Relaxed structures: I41/amd Sn(100) on Im-3m Li(110)

6 cells of Sn(100) on 13 of Li(110), with [012] along [1-12]; the film is strained by +1.5% and −2.0% in the plane and +0.6% along its normal. The learned potential PET-MAD placed the film on the substrate, for up to three pairs of terminations. DFT then relaxed up to 6 Å on each side of the interface, with the rest of the substrate held and the rest of the film rigid, and the same atoms of each slab alone.

The strained slab of I41/amd Sn(100) alone (Sn48), relaxed in r2SCAN+rVV10:
48
Lattice="0 8.5092 0 -13.0367 2.8364 0 0 0 22.4" pbc="T T F"
Sn -2.159 2.516 6.722
Sn -5.658 2.979 6.719
Sn -8.678 3.934 6.722
Sn -12.177 4.397 6.719
Sn -3.486 5.343 6.719
Sn -6.505 6.298 6.722
Sn -10.004 6.761 6.719
Sn -13.023 7.716 6.722
Sn -1.313 7.706 6.719
Sn -4.332 8.661 6.722
Sn -7.831 9.124 6.719
Sn -10.851 10.079 6.722
Sn -2.448 2.23 9.687
Sn -5.367 3.261 9.685
Sn -8.966 3.648 9.687
Sn -0.275 4.593 9.687
Sn -11.886 4.679 9.685
Sn -3.195 5.624 9.685
Sn -6.793 6.011 9.687
Sn -9.713 7.043 9.685
Sn -1.022 7.988 9.685
Sn -4.621 8.375 9.687
Sn -7.54 9.406 9.685
Sn -11.139 9.793 9.687
Sn -2.057 2.611 12.669
Sn -5.753 2.881 12.667
Sn -8.576 4.029 12.669
Sn -12.271 4.299 12.667
Sn -3.58 5.244 12.667
Sn -6.403 6.393 12.669
Sn -10.098 6.662 12.667
Sn -1.407 7.608 12.667
Sn -12.921 7.811 12.669
Sn -4.23 8.757 12.669
Sn -7.925 9.026 12.667
Sn -10.748 10.175 12.669
Sn -2.431 2.259 15.619
Sn -5.39 3.241 15.612
Sn -8.949 3.677 15.619
Sn -0.258 4.623 15.619
Sn -11.908 4.66 15.612
Sn -3.217 5.605 15.612
Sn -6.776 6.041 15.619
Sn -9.735 7.023 15.612
Sn -1.044 7.969 15.612
Sn -4.604 8.405 15.619
Sn -7.562 9.387 15.612
Sn -11.122 9.823 15.619
